Relaxed structures: Fm-3m CaF2(111) on Pnma SrY2O4(001)

5 cells of CaF2(111) on 2 of SrY2O4(001), with [1-21] along [010]; the film is strained by +4.6% and +2.4% in the plane and −3.2% along its normal. The learned potential PET-MAD placed the film on the substrate, for up to three pairs of terminations. DFT then relaxed up to 6 Å on each side of the interface, with the rest of the substrate held and the rest of the film rigid, and the same atoms of each slab alone.

The interface (30 Ca, 60 F, 64 O, 16 Sr and 32 Y atoms), relaxed in r2SCAN+rVV10:
202
Lattice="-6.8076 0 0 -3.4038 -10.0304 0 0 0 56" pbc="T T F"
O -5.955 -0.317 7.574
O -2.552 -0.317 7.574
O -7.659 -7.224 8.161
O -4.255 -7.224 8.161
Sr -5.958 -2.511 8.328
Sr -2.555 -2.511 8.328
Y -7.658 -9.407 8.502
Y -4.254 -9.407 8.502
Y -5.956 -6.036 8.713
Y -2.553 -6.036 8.713
O -7.663 -4.363 8.809
O -4.259 -4.363 8.809
O -4.256 -1.494 9.831
O -0.852 -1.494 9.831
O -9.361 -8.844 10.196
O -5.958 -8.844 10.196
O -5.958 -5.775 10.859
O -2.554 -5.775 10.859
Y -7.66 -4.23 11.256
Y -4.256 -4.23 11.256
Y -5.956 -0.794 11.266
Y -2.552 -0.794 11.266
Sr -7.659 -7.63 11.649
Sr -4.255 -7.63 11.649
O -5.958 -2.952 12.059
O -2.554 -2.952 12.059
O -4.255 -0.149 12.5
O -0.851 -0.149 12.5
O -7.659 -5.164 13.298
O -4.255 -5.164 13.298
O -9.361 -7.908 13.784
O -5.957 -7.908 13.784
Sr -7.659 -2.53 14.088
Sr -4.255 -2.53 14.088
Y -7.659 -9.252 14.542
Y -4.255 -9.252 14.542
Y -5.957 -5.788 14.557
Y -2.553 -5.788 14.557
O -5.957 -0.751 14.949
O -2.553 -0.751 14.949
O -5.957 -3.746 15.639
O -2.553 -3.746 15.639
O -7.659 -6.284 16.104
O -4.255 -6.284 16.104
O -7.659 -9.28 16.794
O -4.255 -9.28 16.794
Y -7.659 -4.243 17.186
Y -4.255 -4.243 17.186
Y -5.957 -0.778 17.201
Y -2.553 -0.778 17.201
Sr -5.957 -7.5 17.655
Sr -2.553 -7.5 17.655
O -4.255 -2.122 17.959
O -0.851 -2.122 17.959
O -5.957 -4.866 18.445
O -2.553 -4.866 18.445
O -9.361 -9.882 19.243
O -5.957 -9.882 19.243
O -7.659 -7.137 19.728
O -4.255 -7.137 19.728
Sr -5.957 -2.485 20.033
Sr -2.553 -2.485 20.033
Y -7.659 -9.258 20.501
Y -4.255 -9.258 20.501
Y -5.957 -5.794 20.487
Y -2.553 -5.794 20.487
O -7.659 -4.264 20.893
O -4.255 -4.264 20.893
O -4.255 -1.269 21.583
O -0.851 -1.269 21.583
O -9.361 -8.762 22.048
O -5.957 -8.762 22.048
O -5.957 -5.766 22.738
O -2.553 -5.766 22.738
Y -7.659 -4.237 23.145
Y -4.255 -4.237 23.145
Y -5.957 -0.772 23.13
Y -2.553 -0.772 23.13
Sr -7.659 -7.545 23.599
Sr -4.255 -7.545 23.599
O -5.957 -2.893 23.903
O -2.553 -2.893 23.903
O -4.255 -0.149 24.389
O -0.851 -0.149 24.389
O -7.65 -5.156 25.177
O -4.244 -5.138 25.19
O -9.364 -7.915 25.697
O -5.963 -7.902 25.688
Sr -7.67 -2.558 25.991
Sr -4.263 -2.548 26.005
Y -7.666 -9.267 26.422
Y -4.269 -9.269 26.428
Y -5.949 -5.752 26.433
Y -2.539 -5.77 26.446
O -5.98 -0.774 26.835
O -2.568 -0.799 26.817
O -2.52 -3.77 27.562
O -5.973 -3.74 27.572
O -7.635 -6.262 27.979
O -4.223 -6.268 27.953
O -7.632 -9.31 28.658
O -4.322 -9.331 28.674
Y -2.627 -0.835 29.035
Y -4.193 -4.247 29.122
Y -6.036 -0.94 29.053
Y -7.635 -4.268 29.182
Sr -9.289 -7.605 29.404
Sr -5.886 -7.399 29.391
O -4.299 -2.106 29.654
O -0.977 -2.114 29.847
O -5.882 -4.935 30.352
O -2.537 -4.988 30.467
F -9.337 -9.671 30.861
F -4.11 -7.498 31.154
F -7.419 -7.312 31.234
F -2.819 -0.218 31.452
Ca -1.637 -2.156 32.221
Ca -2.187 -6.168 32.357
Ca -5.419 -4.286 32.428
F -6.284 -2.279 32.383
Ca -4.953 -0.544 32.533
Ca -5.46 -8.38 32.645
F -3.79 -2.553 33.033
F -7.684 -4.438 33.072
F -0.786 -0.116 33.234
F -4.377 -6.199 33.268
F -7.592 -8.598 33.374
F -8.768 -6.355 34.701
F -1.793 -2.315 34.722
F -5.336 -4.263 34.781
F -5.252 -0.507 34.802
F -5.306 -8.288 34.886
Ca -4.18 -6.319 35.541
Ca -7.568 -4.307 35.474
Ca -4.094 -2.38 35.499
Ca -0.712 -0.373 35.51
Ca -7.584 -8.353 35.57
F -3.003 -8.375 36.239
F -6.47 -6.309 36.237
F -3.014 -4.342 36.23
F -3 -0.349 36.238
F -6.423 -2.358 36.284
F -7.539 -8.356 37.827
F -4.135 -6.35 37.827
F -7.539 -4.344 37.827
F -4.135 -2.338 37.827
F -0.732 -0.332 37.827
Ca -3.002 -8.357 38.551
Ca -6.406 -6.35 38.551
Ca -3.002 -4.344 38.551
Ca -6.406 -2.338 38.551
Ca -3.002 -0.332 38.551
F -5.272 -8.357 39.275
F -8.676 -6.35 39.275
F -5.272 -4.344 39.275
F -1.868 -2.338 39.275
F -5.272 -0.332 39.275
F -3.001 -8.356 40.859
F -6.405 -6.35 40.859
F -3.001 -4.344 40.859
F -6.405 -2.338 40.859
F -3.001 -0.332 40.859
Ca -5.271 -8.357 41.583
Ca -8.675 -6.35 41.583
Ca -5.271 -4.344 41.583
Ca -1.867 -2.338 41.583
Ca -5.271 -0.332 41.583
F -7.541 -8.357 42.308
F -4.137 -6.35 42.308
F -7.541 -4.344 42.308
F -4.137 -2.338 42.308
F -0.733 -0.332 42.308
F -5.255 -8.357 43.893
F -8.658 -6.351 43.893
F -5.255 -4.345 43.893
F -1.851 -2.339 43.893
F -5.255 -0.333 43.893
Ca -7.527 -8.357 44.619
Ca -4.123 -6.35 44.619
Ca -7.527 -4.344 44.619
Ca -4.123 -2.338 44.619
Ca -0.719 -0.332 44.619
F -2.982 -8.356 45.351
F -6.386 -6.35 45.351
F -2.982 -4.344 45.351
F -6.386 -2.338 45.351
F -2.982 -0.332 45.351
F -7.496 -8.356 46.903
F -4.092 -6.35 46.903
F -7.496 -4.344 46.903
F -4.092 -2.338 46.903
F -0.688 -0.332 46.903
Ca -2.962 -8.358 47.643
Ca -6.366 -6.352 47.643
Ca -2.962 -4.346 47.643
Ca -6.366 -2.34 47.643
Ca -2.962 -0.334 47.643
F -5.218 -8.354 48.389
F -8.622 -6.347 48.389
F -5.218 -4.341 48.389
F -1.814 -2.335 48.389
F -5.218 -0.329 48.389

The strained slab of Fm-3m CaF2(111) alone (30 Ca and 60 F atoms), relaxed in r2SCAN+rVV10:
90
Lattice="-6.8076 0 0 -3.4038 -10.0304 0 0 0 30.24" pbc="T T F"
F -3.047 -8.336 6.826
F -6.453 -6.331 6.825
F -3.048 -4.325 6.826
F -6.452 -2.318 6.825
F -3.048 -0.314 6.824
Ca -5.307 -8.337 7.553
Ca -8.712 -6.331 7.552
Ca -5.307 -4.325 7.553
Ca -1.903 -2.318 7.553
Ca -5.306 -0.313 7.552
F -7.579 -8.338 8.287
F -4.176 -6.331 8.287
F -7.579 -4.323 8.287
F -4.176 -2.32 8.287
F -0.771 -0.311 8.287
F -5.291 -8.336 9.839
F -8.695 -6.33 9.837
F -5.291 -4.324 9.838
F -1.887 -2.317 9.838
F -5.291 -0.312 9.838
Ca -7.56 -8.335 10.573
Ca -4.157 -6.328 10.574
Ca -7.56 -4.323 10.573
Ca -4.156 -2.316 10.574
Ca -0.752 -0.311 10.574
F -3.021 -8.336 11.299
F -6.426 -6.329 11.299
F -3.021 -4.324 11.299
F -6.426 -2.318 11.299
F -3.022 -0.311 11.299
F -7.542 -8.335 12.881
F -4.138 -6.329 12.881
F -7.542 -4.322 12.881
F -4.138 -2.316 12.881
F -0.734 -0.31 12.881
Ca -3.005 -8.335 13.605
Ca -6.409 -6.329 13.605
Ca -3.005 -4.323 13.605
Ca -6.409 -2.317 13.605
Ca -3.005 -0.311 13.605
F -5.275 -8.335 14.33
F -8.679 -6.329 14.33
F -5.275 -4.323 14.33
F -1.871 -2.317 14.33
F -5.275 -0.311 14.33
F -3.004 -8.335 15.914
F -6.407 -6.329 15.914
F -3.004 -4.322 15.914
F -6.407 -2.316 15.914
F -3.004 -0.31 15.914
Ca -5.274 -8.335 16.638
Ca -8.678 -6.329 16.638
Ca -5.274 -4.323 16.638
Ca -1.87 -2.317 16.638
Ca -5.274 -0.311 16.638
F -7.544 -8.335 17.362
F -4.14 -6.329 17.362
F -7.544 -4.323 17.362
F -4.14 -2.317 17.362
F -0.736 -0.311 17.362
F -5.258 -8.336 18.947
F -8.661 -6.33 18.947
F -5.258 -4.323 18.947
F -1.854 -2.317 18.947
F -5.258 -0.311 18.947
Ca -7.53 -8.335 19.674
Ca -4.126 -6.329 19.674
Ca -7.53 -4.323 19.674
Ca -4.126 -2.317 19.674
Ca -0.722 -0.311 19.674
F -2.985 -8.335 20.406
F -6.389 -6.329 20.406
F -2.985 -4.323 20.406
F -6.389 -2.317 20.406
F -2.985 -0.31 20.406
F -7.499 -8.335 21.958
F -4.095 -6.328 21.958
F -7.499 -4.322 21.958
F -4.095 -2.316 21.958
F -0.691 -0.31 21.958
Ca -2.965 -8.337 22.697
Ca -6.369 -6.331 22.697
Ca -2.965 -4.325 22.697
Ca -6.369 -2.319 22.697
Ca -2.965 -0.313 22.697
F -5.221 -8.332 23.444
F -8.625 -6.326 23.444
F -5.221 -4.32 23.444
F -1.817 -2.314 23.444
F -5.221 -0.308 23.444
